Relaxed point defects in Ba3Sc2O5Cu2Se2 (I4/mmm)

Each is one defect in a periodic cell, named by the atoms that it adds and removes. Nearby atoms may have rearranged, and its site needn't be the most stable one. Unless it was free, the lattice is the bulk crystal's, which may come from another functional.

Sc in place of one O atom (Ba27Cu18O44Sc19Se18, charge +5), loosely relaxed in r2SCAN:
126
Lattice="12.5265 0 0 0 12.5265 0 6.2632 6.2632 13.9269" pbc="T T T"
Ba 6.175 2.083 0.017
O 4.104 4.189 0.006
O 8.367 8.353 0.04
O 8.602 0.41 0.212
O 8.623 3.746 0.25
Sc 9.71 2.145 1.532
Sc 12.568 12.367 1.834
Sc 12.562 4.343 1.872
Sc 12.508 8.358 1.913
Sc 4.086 4.167 1.979
Sc 4.125 8.353 1.981
Sc 8.364 8.358 2.004
Sc 4.089 12.535 1.967
Sc 8.152 12.428 2.129
O 6.199 4.21 2.223
Sc 8.137 4.301 2.173
O 12.458 6.258 2.151
O 2.036 8.358 2.234
O 8.415 10.48 2.246
O 12.442 10.458 2.154
O 6.207 12.498 2.209
O 4.173 2.087 2.262
O 1.962 4.008 2.293
O 8.397 6.241 2.255
O 4.091 6.251 2.265
O 6.248 8.357 2.263
O 10.437 8.35 2.287
O 4.094 10.458 2.259
O 1.963 12.698 2.276
O 10.675 13.091 2.293
O 10.628 3.706 2.367
O 8.237 2.087 2.686
Ba 2.068 6.286 4.013
Ba 6.168 6.328 4.049
Ba 10.46 6.277 4.028
Ba 2.065 10.425 4.002
Ba 6.177 10.386 4.036
Ba 10.46 10.423 4.028
Ba 2.153 2.084 4.125
Ba 6.106 2.083 4.127
Ba 10.416 2.087 4.62
Se 8.361 8.348 5.543
Se 12.502 8.36 5.506
Se 4.14 4.183 5.582
Se 8.292 4.233 5.553
Se 12.562 4.206 5.593
Se 4.137 8.354 5.636
Se 4.135 12.515 5.583
Se 8.293 12.465 5.565
Se 12.557 12.499 5.596
Cu 10.457 8.353 6.936
Cu 6.207 4.144 6.991
Cu 14.605 4.14 6.999
Cu 10.472 4.33 7.016
Cu 4.218 6.226 6.977
Cu 8.464 6.283 6.966
Cu 12.556 6.343 6.996
Cu 6.314 8.356 6.96
Cu 14.498 8.37 6.961
Cu 8.454 10.407 6.971
Cu 12.561 10.38 6.996
Cu 4.218 10.477 6.975
Cu 10.463 12.356 7.025
Cu 6.201 12.542 7.005
Cu 14.601 12.54 7.002
Cu 4.133 14.61 7.004
Cu 8.194 14.605 7.002
Cu 12.692 14.618 7.068
Se 10.463 14.61 8.214
Se 6.328 6.233 8.343
Se 14.625 6.251 8.334
Se 14.63 10.448 8.345
Se 10.519 6.297 8.4
Se 10.52 10.398 8.408
Se 6.329 10.459 8.351
Se 6.225 14.61 8.397
Se 14.647 14.607 8.454
Ba 16.712 8.346 9.668
Ba 8.439 8.351 9.852
Ba 8.432 12.549 9.873
Ba 16.687 12.498 9.943
Ba 8.437 16.662 9.861
Ba 16.684 16.712 9.926
Ba 12.61 8.35 9.993
Ba 12.595 12.492 9.987
Ba 12.592 16.721 9.978
O 6.376 8.344 11.44
O 8.428 6.229 11.583
O 16.757 6.237 11.591
O 14.735 8.344 11.603
O 16.758 10.438 11.618
O 8.421 10.462 11.61
O 6.313 12.535 11.618
O 6.317 16.675 11.592
O 10.478 8.348 11.717
O 10.503 12.524 11.672
O 8.398 14.608 11.668
O 12.569 14.607 11.67
O 16.708 14.608 11.691
O 10.503 16.692 11.673
Sc 6.398 6.169 11.755
O 12.607 6.291 11.823
O 12.613 10.399 11.849
Sc 6.386 10.51 11.796
Sc 10.488 6.25 11.928
Sc 10.488 10.444 11.941
O 14.653 12.465 11.882
Sc 6.29 14.608 11.864
Sc 10.48 14.608 11.913
O 14.647 16.745 11.864
Sc 14.624 14.607 11.986
Sc 14.656 6.306 12.07
Sc 14.669 10.376 12.096
Ba 17.074 8.309 13.035
Ba 8.453 8.345 13.733
O 6.347 6.312 13.795
O 6.322 10.347 13.838
Ba 8.399 12.578 13.8
Ba 16.717 12.577 13.812
Ba 8.402 16.646 13.786
Ba 16.717 16.647 13.793
Ba 12.466 12.584 13.914
O 6.247 14.619 13.863
O 10.462 14.61 13.916
Ba 12.467 16.646 13.907
O 10.369 18.773 13.921

Sc in place of one O atom (Ba27Cu18O44Sc19Se18, charge -1, atomic moments summing to 1.6 μB), relaxed in r2SCAN:
126
Lattice="12.5265 0 0 0 12.5265 0 6.2632 6.2632 13.9269" pbc="T T T"
O 4.291 0.003 0.002
O 8.208 0.005 0.003
Ba 2.117 2.104 0.009
Ba 6.293 2.082 -0.001
Ba 10.495 2.729 0
O 4.201 4.183 0.001
O 0.154 4.321 0
O 8.204 4.311 -0.001
Ba 2.154 6.265 0
Ba 6.222 6.263 0.001
O 0.151 8.205 -0.001
O 4.213 8.346 0
Ba 2.113 10.418 0.004
Ba 6.293 10.448 0
Sc 10.456 12.525 0.006
Sc 12.56 12.525 1.863
Sc 4.189 4.172 1.991
Sc 8.298 4.216 2.009
Sc 12.61 4.22 2.019
Sc 8.297 8.316 2.005
Sc 12.607 8.311 2.015
Sc 4.19 8.356 1.99
Sc 4.193 12.527 1.972
Sc 8.296 12.532 2.011
O 2.104 12.528 2.117
O 10.45 12.531 2.139
O 10.446 4.248 2.226
O 10.445 8.283 2.22
O 4.179 2.089 2.272
O 8.331 2.128 2.262
O 12.558 2.155 2.287
O 2.128 4.193 2.314
O 6.248 4.186 2.317
O 4.189 6.265 2.251
O 2.128 8.337 2.304
O 6.249 8.343 2.319
O 4.181 10.44 2.268
O 8.328 10.406 2.26
O 12.558 10.379 2.292
O 6.242 12.53 2.326
O 8.315 6.266 2.355
O 12.579 6.267 2.375
Ba 10.468 2.093 3.907
Ba 10.465 10.438 3.902
Ba 2.076 2.064 3.967
Ba 6.251 2.096 4.005
Ba 2.132 6.264 4.029
Ba 6.24 6.265 4.031
Ba 10.446 6.266 3.994
Ba 6.255 10.434 3.999
Ba 2.077 10.464 3.96
Se 8.359 8.363 5.549
Se 8.378 12.536 5.498
Se 4.169 4.168 5.59
Se 8.355 4.174 5.55
Se 12.529 4.181 5.576
Se 12.542 8.35 5.564
Se 4.17 8.356 5.579
Se 4.178 12.518 5.597
Se 12.517 12.524 5.591
Cu 10.444 8.333 6.935
Cu 12.518 10.419 6.948
Cu 8.346 10.465 6.925
Cu 6.345 12.508 6.949
Cu 10.403 12.512 6.943
Cu 8.385 14.603 6.944
Cu 12.52 14.621 6.949
Cu 6.28 4.179 6.976
Cu 10.413 4.181 6.953
Cu 14.605 4.179 6.98
Cu 4.177 6.276 6.986
Cu 8.378 6.28 6.966
Cu 12.572 6.276 6.981
Cu 6.278 8.359 6.983
Cu 14.607 8.361 6.988
Cu 4.176 10.407 6.974
Cu 14.606 12.511 6.969
Cu 4.175 14.608 6.978
Se 6.27 6.266 8.345
Se 10.425 10.417 8.336
Se 6.284 14.612 8.344
Se 10.437 14.624 8.349
Se 10.449 6.26 8.356
Se 14.642 6.263 8.405
Se 6.275 10.435 8.358
Se 14.619 10.43 8.38
Se 14.62 14.621 8.374
Ba 12.52 8.352 9.93
Ba 8.4 12.527 9.902
Ba 12.498 12.524 9.892
Ba 16.714 12.526 9.924
Ba 12.519 16.702 9.926
Ba 8.347 8.323 9.967
Ba 16.733 8.349 10.016
Ba 8.344 16.731 9.971
Ba 16.738 16.704 10.011
O 6.318 12.524 11.549
O 12.509 6.263 11.614
O 6.291 8.412 11.64
O 12.514 10.447 11.61
O 8.393 10.453 11.616
O 14.577 12.526 11.567
O 8.394 14.601 11.621
O 12.514 14.608 11.603
O 6.289 16.634 11.648
O 10.447 8.352 11.663
O 14.597 8.386 11.666
O 16.71 10.508 11.698
O 10.454 12.527 11.679
O 16.71 14.543 11.688
O 10.445 16.703 11.662
O 14.6 16.666 11.663
O 8.367 6.265 11.809
O 16.713 6.262 11.796
Sc 14.57 6.262 11.92
Sc 10.455 10.435 11.937
Sc 6.346 10.479 11.909
Sc 14.564 10.479 11.917
Sc 6.346 14.57 11.906
Sc 10.457 14.62 11.938
Sc 14.562 14.573 11.912
Sc 10.459 6.264 11.957
Sc 6.297 6.271 12.07
Ba 16.71 12.525 13.925
O 14.464 14.483 13.924
Ba 16.756 16.057 13.905

Sc in place of one O atom (Ba27Cu18O44Sc19Se18, charge -3), relaxed in r2SCAN:
126
Lattice="12.5265 0 0 0 12.5265 0 6.2632 6.2632 13.9269" pbc="T T T"
O 0.006 8.354 0.009
O 8.368 8.351 0.036
O 4.128 8.348 0.052
O 10.354 3.942 1.736
O 10.354 12.785 1.721
Sc 12.528 4.281 1.832
Sc 12.523 12.428 1.84
Sc 4.121 4.179 1.942
Sc 8.267 4.182 1.898
Sc 4.123 12.53 1.939
Sc 8.272 12.531 1.905
Sc 4.109 8.349 2.014
Sc 8.321 8.354 1.985
Sc 12.48 8.352 1.966
O 4.126 2.09 2.215
O 2.041 4.158 2.174
O 12.412 6.288 2.168
O 12.407 10.419 2.18
O 2.041 12.546 2.182
O 6.207 4.163 2.256
O 8.349 6.228 2.261
O 4.108 6.253 2.298
O 2.021 8.35 2.332
O 6.23 8.353 2.281
O 10.386 8.351 2.312
O 4.111 10.452 2.292
O 8.359 10.483 2.264
O 6.208 12.546 2.259
O 8.391 2.096 2.398
Sc 10.465 2.1 2.745
Ba 6.173 2.093 3.902
Ba 1.988 2.082 3.975
Ba 1.948 6.193 3.999
Ba 6.192 6.254 3.964
Ba 6.194 10.449 3.953
Ba 1.953 10.505 3.989
Ba 10.342 6.347 4.074
Ba 10.359 10.343 4.097
Se 11.845 3.778 4.272
Se 11.811 12.945 4.268
Se 4.138 4.157 5.611
Se 8.164 4.19 5.602
Se 4.054 8.347 5.583
Se 8.204 8.354 5.63
Se 8.205 12.526 5.56
Se 4.156 12.564 5.646
Se 12.48 8.329 5.677
Cu 12.809 4.063 6.27
Cu 12.779 12.614 6.253
Ba 10.476 14.641 6.356
Cu 7.456 14.566 6.705
Cu 6.201 12.344 6.947
Cu 6.138 4.218 7.01
Cu 8.423 6.242 7.009
Cu 4.196 6.267 7.014
Cu 12.749 6.267 7.012
Cu 6.09 8.325 6.983
Cu 10.337 8.33 7.04
Cu 4.205 10.403 7.005
Cu 12.789 10.402 6.972
Cu 8.388 10.491 6.986
Cu 14.542 8.353 7.077
Cu 14.817 12.179 7.092
Cu 3.853 14.637 7.077
Cu 13.743 14.583 7.092
Cu 14.843 4.416 7.165
Se 10.476 6.246 8.35
Se 10.466 10.443 8.313
Se 6.287 6.277 8.404
Se 6.285 10.394 8.418
Se 14.764 6.379 8.64
Se 6.107 14.619 8.559
Se 14.77 10.305 8.657
Se 14.858 14.631 9.092
Se 10.464 14.607 9.216
Ba 8.418 8.352 9.897
Ba 12.484 8.354 9.906
Ba 8.361 12.516 9.922
Ba 12.586 12.482 9.862
Ba 8.361 16.71 9.926
Ba 12.585 16.745 9.878
Ba 16.787 8.342 9.975
Ba 16.756 12.457 10.045
Ba 16.761 16.778 10.067
O 8.386 6.269 11.576
O 12.506 6.282 11.604
O 8.386 10.439 11.575
O 12.506 10.428 11.6
O 6.318 8.352 11.652
O 10.449 8.355 11.695
O 14.604 8.353 11.679
O 6.31 12.534 11.658
O 6.316 16.7 11.671
O 16.722 6.277 11.774
O 16.722 10.431 11.758
O 10.442 12.507 11.794
O 14.627 12.504 11.772
O 8.344 14.613 11.796
O 16.742 14.616 11.844
O 10.441 16.724 11.804
O 14.627 16.73 11.792
Sc 6.332 6.252 11.877
Sc 10.442 6.254 11.905
Sc 14.569 6.277 11.908
Sc 14.57 10.431 11.897
Sc 6.329 10.457 11.866
Sc 10.442 10.454 11.908
Sc 10.456 14.615 11.913
O 12.553 14.616 11.862
Sc 14.629 14.617 11.928
Sc 6.281 14.615 11.958
Ba 16.748 8.362 13.559
O 6.422 6.218 13.806
Ba 12.455 8.356 13.81
O 6.413 10.484 13.796
Ba 8.377 12.57 13.847
Ba 12.498 12.567 13.833
Ba 8.377 16.663 13.849
Ba 12.496 16.667 13.838
O 10.429 6.273 13.9
O 14.369 6.303 13.882
Ba 8.35 8.356 13.866
O 10.429 10.438 13.902
O 14.378 10.413 13.874
Ba 16.667 12.529 13.876
Ba 16.666 16.706 13.888

Sc in place of one O atom (Ba27Cu18O44Sc19Se18, charge +2, atomic moments summing to 0.7 μB), relaxed in r2SCAN:
126
Lattice="12.5265 0 0 0 12.5265 0 6.2632 6.2632 13.9269" pbc="T T T"
O 8.379 2.086 1.921
Sc 8.286 4.268 1.868
Sc 12.556 4.263 1.925
Sc 8.354 8.35 1.935
Sc 8.285 12.431 1.866
Sc 12.558 12.437 1.923
Sc 4.177 4.163 1.96
Sc 4.173 8.349 1.967
Sc 12.524 8.349 1.967
Sc 4.177 12.538 1.959
O 2.049 4.108 2.233
O 6.279 4.171 2.239
O 4.162 6.248 2.249
O 8.368 6.269 2.242
O 6.264 8.347 2.238
O 10.438 8.349 2.238
O 8.367 10.431 2.241
O 4.162 10.45 2.245
O 6.278 12.528 2.237
O 2.05 12.591 2.233
O 4.198 2.087 2.265
O 10.417 4.099 2.287
O 12.506 6.258 2.266
O 2.082 8.348 2.263
O 12.507 10.442 2.264
O 10.417 12.597 2.279
Sc 10.315 2.085 2.442
Ba 6.332 2.087 3.929
Ba 2.096 2.085 4.009
Ba 10.431 6.248 3.966
Ba 2.11 6.266 3.985
Ba 6.26 6.282 3.972
Ba 2.111 10.434 3.981
Ba 6.258 10.418 3.968
Ba 10.433 10.451 3.961
Ba 10.625 14.615 5.171
Se 4.231 4.15 5.525
Se 8.379 8.354 5.547
Se 12.509 8.351 5.512
Se 4.232 12.545 5.526
Se 4.172 8.35 5.617
Se 8.339 4.225 5.672
Se 8.343 12.478 5.662
Se 12.649 4.296 5.787
Se 12.65 12.41 5.789
Cu 4.193 14.61 6.945
Cu 6.232 4.131 7.005
Cu 14.815 4.129 7.022
Cu 4.182 6.196 6.956
Cu 8.408 6.359 7.006
Cu 12.468 6.429 7.038
Cu 10.452 8.35 6.96
Cu 6.313 8.365 6.953
Cu 14.537 8.358 6.97
Cu 12.48 10.271 7.032
Cu 8.412 10.359 7.007
Cu 4.183 10.496 6.955
Cu 10.436 12.145 7.028
Cu 14.814 12.548 7.022
Cu 6.239 12.554 6.999
Cu 8.092 14.609 7.026
Cu 10.429 4.526 7.052
Cu 12.916 14.624 7.085
Se 6.284 6.261 8.349
Se 10.45 14.617 8.298
Se 14.626 6.264 8.374
Se 6.287 10.446 8.353
Se 14.629 10.431 8.385
Se 10.437 6.372 8.513
Se 10.441 10.325 8.513
Se 6.206 14.61 8.461
Se 14.763 14.607 8.515
Ba 16.72 8.348 9.789
Ba 8.369 12.533 9.929
Ba 12.522 12.534 9.903
Ba 16.74 12.498 9.945
Ba 8.366 16.695 9.929
Ba 12.523 16.692 9.903
Ba 16.739 16.728 9.942
Ba 12.563 8.348 9.969
Ba 8.323 8.351 9.963
O 12.527 6.245 11.643
O 16.715 6.271 11.62
O 6.26 8.351 11.639
O 16.715 10.429 11.621
O 12.527 10.455 11.644
O 14.621 12.54 11.593
O 14.623 16.685 11.592
O 8.361 6.256 11.663
O 14.619 8.35 11.651
O 10.446 8.351 11.692
O 8.361 10.447 11.665
O 6.283 12.53 11.663
O 10.445 12.53 11.661
O 8.364 14.614 11.651
O 12.525 14.614 11.651
O 16.721 14.613 11.706
O 6.282 16.697 11.663
O 10.444 16.696 11.662
Sc 6.3 6.235 11.899
Sc 14.594 6.214 11.852
Sc 10.446 6.261 11.913
Sc 10.447 10.44 11.914
Sc 6.3 10.467 11.9
Sc 14.594 10.484 11.854
Sc 6.284 14.613 11.923
Sc 10.442 14.613 11.915
Sc 14.618 14.612 11.881
Ba 16.704 8.349 13.356
Ba 12.536 8.35 13.844
O 14.608 10.562 13.838
Ba 12.498 12.557 13.843
Ba 16.7 12.564 13.824
Ba 12.497 16.668 13.841
Ba 16.7 16.663 13.824
O 14.607 18.663 13.836
O 6.263 6.245 13.888
O 10.445 6.264 13.908
Ba 8.386 8.352 13.852
O 10.446 10.438 13.909
O 6.259 10.456 13.89
Ba 8.384 12.545 13.873
O 6.29 14.612 13.915
O 10.43 14.61 13.908
O 14.609 14.612 13.881
Ba 8.384 16.681 13.871

Sc in place of one O atom (Ba27Cu18O44Sc19Se18, charge +4, atomic moments summing to 0.4 μB), loosely relaxed in r2SCAN:
126
Lattice="12.5265 0 0 0 12.5265 0 6.2632 6.2632 13.9269" pbc="T T T"
Ba 6.217 2.079 0.017
O 4.122 4.188 0.007
O 8.353 8.357 0.029
O 8.585 0.335 0.137
O 8.657 3.766 0.2
Sc 9.929 2.148 1.657
Sc 12.546 4.281 1.898
Sc 12.503 8.358 1.93
Sc 12.536 12.432 1.867
Sc 4.115 4.171 1.978
Sc 4.143 8.353 1.985
Sc 8.36 8.357 1.994
Sc 4.12 12.533 1.972
Sc 8.203 4.286 2.117
Sc 8.226 12.434 2.073
O 6.229 4.186 2.212
O 8.382 6.249 2.234
O 12.459 6.243 2.182
O 2.045 8.357 2.23
O 8.39 10.466 2.236
O 12.449 10.474 2.175
O 6.237 12.523 2.21
O 1.988 12.632 2.24
O 4.162 2.088 2.26
O 1.993 4.075 2.258
O 4.121 6.255 2.263
O 6.253 8.355 2.268
O 10.434 8.354 2.272
O 4.122 10.453 2.256
O 10.488 3.885 2.445
O 10.481 12.868 2.362
O 8.303 2.092 2.623
Ba 2.065 6.276 3.991
Ba 6.193 6.307 4.028
Ba 10.449 6.268 4.015
Ba 2.062 10.438 3.977
Ba 6.204 10.41 4.014
Ba 10.445 10.449 4.003
Ba 2.116 2.085 4.053
Ba 6.152 2.079 4.084
Ba 10.417 14.609 4.668
Se 8.356 8.351 5.545
Se 12.492 8.363 5.51
Se 4.134 4.169 5.556
Se 8.288 4.228 5.59
Se 12.558 4.214 5.609
Se 4.141 8.351 5.614
Se 4.132 12.526 5.555
Se 8.293 12.468 5.604
Se 12.557 12.497 5.604
Cu 4.23 6.219 6.947
Cu 14.498 8.377 6.948
Cu 4.241 10.478 6.942
Cu 14.613 4.133 7
Cu 6.181 4.152 6.986
Cu 10.439 4.341 7.021
Cu 8.451 6.302 6.973
Cu 12.549 6.344 6.992
Cu 6.295 8.38 6.953
Cu 10.437 8.357 6.951
Cu 8.467 10.396 6.983
Cu 12.549 10.385 6.991
Cu 10.447 12.346 7.034
Cu 6.179 12.538 6.993
Cu 14.609 12.541 7
Cu 4.166 14.605 6.984
Cu 8.208 14.61 7.012
Cu 12.722 14.619 7.047
Se 10.481 14.607 8.225
Se 6.321 6.244 8.343
Se 14.631 6.251 8.326
Se 14.639 10.45 8.335
Se 10.509 6.3 8.414
Se 10.516 10.396 8.433
Se 6.332 10.464 8.356
Se 6.235 14.613 8.401
Se 14.666 14.602 8.448
Ba 16.716 8.35 9.667
Ba 8.424 8.351 9.881
Ba 8.427 12.548 9.891
Ba 16.694 12.501 9.943
Ba 8.428 16.665 9.88
Ba 16.692 16.706 9.925
Ba 12.603 8.351 9.99
Ba 12.592 12.496 9.989
Ba 12.583 16.711 9.97
O 6.366 8.344 11.479
O 8.416 6.229 11.612
O 16.754 6.243 11.566
O 14.72 8.344 11.583
O 16.755 10.432 11.593
O 8.411 10.462 11.632
O 6.308 12.538 11.614
O 6.311 16.674 11.597
O 10.476 8.348 11.712
O 10.5 12.524 11.675
O 8.395 14.608 11.67
O 12.564 14.605 11.668
O 16.711 14.607 11.699
O 10.498 16.692 11.673
Sc 6.381 6.171 11.784
O 12.596 6.281 11.791
O 12.609 10.406 11.838
Sc 6.371 10.512 11.817
O 14.646 16.734 11.825
Sc 10.482 6.255 11.936
Sc 10.483 10.438 11.948
O 14.654 12.468 11.861
Sc 6.292 14.609 11.882
Sc 10.473 14.61 11.926
Sc 14.648 6.289 12.026
Sc 14.626 14.606 11.979
Sc 14.668 10.383 12.073
Ba 17.01 8.307 13.041
O 6.286 6.268 13.816
Ba 8.428 8.346 13.791
O 6.27 10.412 13.848
Ba 8.388 12.563 13.847
Ba 16.728 12.569 13.834
Ba 8.389 16.666 13.841
Ba 16.72 16.658 13.815
Ba 12.471 12.582 13.913
O 6.252 14.616 13.879
O 10.468 14.611 13.922
Ba 12.477 16.655 13.906
O 10.395 18.778 13.925

Sc in place of one O atom (Ba27Cu18O44Sc19Se18, charge -2, atomic moments summing to 0.5 μB), loosely relaxed in r2SCAN:
126
Lattice="12.5265 0 0 0 12.5265 0 6.2632 6.2632 13.9269" pbc="T T T"
O 8.38 8.351 0.041
O 12.527 8.351 0.011
O 4.116 8.349 0.057
O 10.369 3.866 1.718
O 10.37 12.845 1.71
Sc 12.527 4.321 1.831
Sc 12.526 12.381 1.832
Sc 4.122 4.176 1.937
Sc 8.26 4.188 1.9
Sc 4.123 12.529 1.935
Sc 8.262 12.517 1.903
Sc 4.107 8.349 2.018
Sc 8.334 8.351 1.988
Sc 12.479 8.35 1.961
O 12.41 6.282 2.133
O 12.411 10.42 2.135
O 4.134 2.088 2.217
O 2.026 4.134 2.17
O 6.214 4.162 2.248
O 6.214 12.543 2.248
O 2.026 12.567 2.177
O 4.101 6.248 2.304
O 8.373 6.217 2.26
O 2.013 8.349 2.344
O 6.24 8.351 2.274
O 10.396 8.351 2.345
O 4.102 10.455 2.301
O 8.378 10.486 2.263
O 8.385 2.09 2.448
Sc 10.396 2.091 2.767
Ba 6.17 2.093 3.916
Ba 2.037 2.089 3.996
Ba 1.96 6.196 4.017
Ba 6.199 6.252 3.969
Ba 6.197 10.448 3.961
Ba 1.961 10.5 4.013
Ba 10.351 6.345 4.108
Ba 10.361 10.348 4.123
Se 11.863 3.767 4.245
Se 11.85 12.94 4.246
Se 4.145 4.158 5.62
Se 8.21 4.177 5.584
Se 4.055 8.348 5.563
Se 8.21 8.35 5.623
Se 8.214 12.531 5.554
Se 4.156 12.553 5.637
Se 12.49 8.34 5.667
Cu 12.799 4.065 6.256
Cu 12.781 12.62 6.256
Ba 10.504 14.623 6.383
Cu 7.496 14.598 6.72
Cu 6.174 4.23 6.994
Cu 8.421 6.224 7.009
Cu 4.18 6.279 7.003
Cu 12.724 6.266 7.012
Cu 6.091 8.341 6.978
Cu 10.341 8.328 7.042
Cu 4.176 10.4 6.996
Cu 12.733 10.418 7.005
Cu 8.385 10.495 6.984
Cu 6.197 12.406 6.963
Cu 14.541 8.353 7.074
Cu 14.834 12.247 7.137
Cu 3.86 14.629 7.091
Cu 13.75 14.598 7.088
Cu 14.846 4.405 7.168
Se 10.461 10.447 8.322
Se 10.47 6.242 8.356
Se 6.286 6.277 8.395
Se 6.278 10.409 8.401
Se 14.749 6.37 8.628
Se 14.745 10.324 8.636
Se 6.114 14.613 8.554
Se 14.849 14.62 9.098
Se 10.452 14.62 9.225
Ba 16.773 8.346 9.947
Ba 8.417 8.351 9.882
Ba 12.484 8.353 9.91
Ba 8.354 12.51 9.924
Ba 12.581 12.483 9.871
Ba 8.352 16.716 9.928
Ba 12.584 16.739 9.877
Ba 16.763 12.461 10.047
Ba 16.767 16.772 10.057
O 8.384 6.271 11.586
O 12.507 6.279 11.604
O 6.309 8.351 11.609
O 8.383 10.433 11.588
O 12.506 10.426 11.604
O 10.44 8.353 11.719
O 14.612 8.352 11.687
O 6.308 12.524 11.693
O 6.311 16.704 11.698
O 16.718 6.271 11.759
O 16.716 10.434 11.75
O 10.438 12.508 11.798
O 14.626 12.505 11.781
O 8.339 14.613 11.801
O 16.739 14.615 11.846
O 10.437 16.72 11.804
O 14.626 16.726 11.789
Sc 10.445 6.247 11.902
Sc 6.327 6.26 11.872
Sc 14.566 6.269 11.902
Sc 6.324 10.443 11.87
Sc 14.565 10.434 11.898
Sc 10.445 10.457 11.905
Sc 10.454 14.614 11.917
O 12.551 14.615 11.868
Sc 14.624 14.616 11.929
Sc 6.278 14.613 11.963
Ba 16.722 8.355 13.513
O 6.409 6.305 13.808
Ba 8.384 8.352 13.822
Ba 12.452 8.351 13.809
O 6.401 10.397 13.806
Ba 8.383 12.568 13.836
Ba 12.49 12.568 13.839
Ba 8.385 16.662 13.837
Ba 12.488 16.663 13.841
O 10.427 6.268 13.899
O 14.384 6.301 13.882
O 10.428 10.439 13.901
O 14.387 10.406 13.879
Ba 16.654 12.535 13.861
Ba 16.655 16.696 13.866

Sc in place of one O atom (Ba27Cu18O44Sc19Se18, charge -4, atomic moments summing to 0.6 μB), loosely relaxed in r2SCAN:
126
Lattice="12.5265 0 0 0 12.5265 0 6.2632 6.2632 13.9269" pbc="T T T"
O 8.372 8.349 0.035
O 0.012 8.355 0.01
O 4.118 8.346 0.05
O 10.346 4.003 1.786
Sc 12.525 4.269 1.844
Sc 12.52 12.438 1.849
O 10.347 12.711 1.774
Sc 4.127 4.176 1.936
Sc 8.275 4.184 1.895
Sc 4.13 12.528 1.934
Sc 8.279 12.523 1.9
Sc 4.106 8.348 2.013
Sc 8.323 8.352 1.985
Sc 12.484 8.352 1.971
O 2.054 4.157 2.149
O 4.142 2.088 2.212
O 12.427 6.292 2.16
O 12.424 10.414 2.175
O 2.054 12.542 2.155
O 8.373 2.092 2.288
O 6.207 4.171 2.254
O 8.333 6.24 2.259
O 4.107 6.252 2.297
O 2.024 8.35 2.337
O 6.225 8.351 2.275
O 10.39 8.35 2.311
O 4.11 10.45 2.291
O 8.34 10.466 2.262
O 6.208 12.534 2.257
Sc 10.463 2.097 2.773
Ba 6.202 2.093 3.89
Ba 2.008 2.082 3.984
Ba 1.94 6.184 4.009
Ba 6.195 6.257 3.967
Ba 6.195 10.445 3.958
Ba 1.95 10.515 4.003
Ba 10.35 6.306 4.05
Ba 10.36 10.386 4.067
Se 11.928 3.788 4.289
Se 11.9 12.933 4.285
Se 8.194 12.512 5.523
Se 4.166 4.156 5.611
Se 8.165 4.204 5.575
Se 4.057 8.344 5.586
Se 8.219 8.36 5.612
Se 4.186 12.559 5.64
Se 12.473 8.343 5.659
Cu 12.769 4.103 6.338
Cu 12.749 12.606 6.322
Ba 10.449 14.653 6.334
Cu 7.459 14.566 6.689
Cu 6.173 4.226 7.004
Cu 4.194 6.265 7.015
Cu 8.406 6.254 6.991
Cu 12.742 6.315 7.015
Cu 6.11 8.33 6.973
Cu 10.341 8.33 7.034
Cu 4.192 10.407 7.004
Cu 12.8 10.39 6.981
Cu 8.38 10.497 6.983
Cu 6.225 12.362 6.959
Cu 3.74 14.632 7.048
Cu 14.846 4.415 7.142
Cu 14.54 8.353 7.08
Cu 14.831 12.242 7.085
Cu 13.682 14.607 7.118
Se 10.446 10.433 8.33
Se 6.28 6.282 8.412
Se 10.45 6.257 8.365
Se 6.279 10.392 8.42
Se 6.112 14.616 8.547
Se 14.769 6.377 8.645
Se 14.778 10.317 8.654
Se 14.847 14.619 9.112
Se 10.461 14.608 9.212
Ba 12.579 12.47 9.846
Ba 8.414 8.352 9.902
Ba 12.487 8.354 9.904
Ba 8.356 12.508 9.92
Ba 8.354 16.715 9.923
Ba 12.58 16.748 9.857
Ba 16.776 8.344 9.987
Ba 16.759 12.458 10.039
Ba 16.758 16.769 10.055
O 8.383 6.266 11.591
O 12.507 6.28 11.598
O 8.383 10.436 11.59
O 12.507 10.425 11.597
O 6.317 8.348 11.662
O 14.597 8.35 11.686
O 10.45 8.352 11.689
O 6.308 12.531 11.663
O 6.311 16.696 11.665
O 16.721 6.272 11.773
O 16.721 10.428 11.761
O 10.439 12.504 11.79
O 14.63 12.503 11.769
O 8.341 14.611 11.79
O 16.746 14.613 11.844
O 10.439 16.722 11.796
O 14.628 16.725 11.781
Sc 6.325 6.25 11.882
Sc 10.444 6.253 11.903
Sc 14.572 6.27 11.901
Sc 10.444 10.449 11.905
Sc 14.573 10.432 11.895
Sc 6.324 10.452 11.876
Sc 10.454 14.612 11.912
O 12.551 14.612 11.864
Sc 14.629 14.614 11.926
Sc 6.282 14.614 11.961
Ba 16.736 8.356 13.608
Ba 12.473 8.351 13.824
O 6.397 10.486 13.801
Ba 12.499 12.567 13.834
Ba 12.498 16.66 13.835
O 6.402 18.729 13.808
O 10.445 6.27 13.895
O 14.377 6.277 13.873
Ba 8.346 8.352 13.884
O 10.445 10.435 13.896
O 14.384 10.43 13.868
Ba 16.669 12.521 13.888
Ba 8.373 12.559 13.858
Ba 8.375 16.669 13.857
Ba 16.667 16.708 13.895
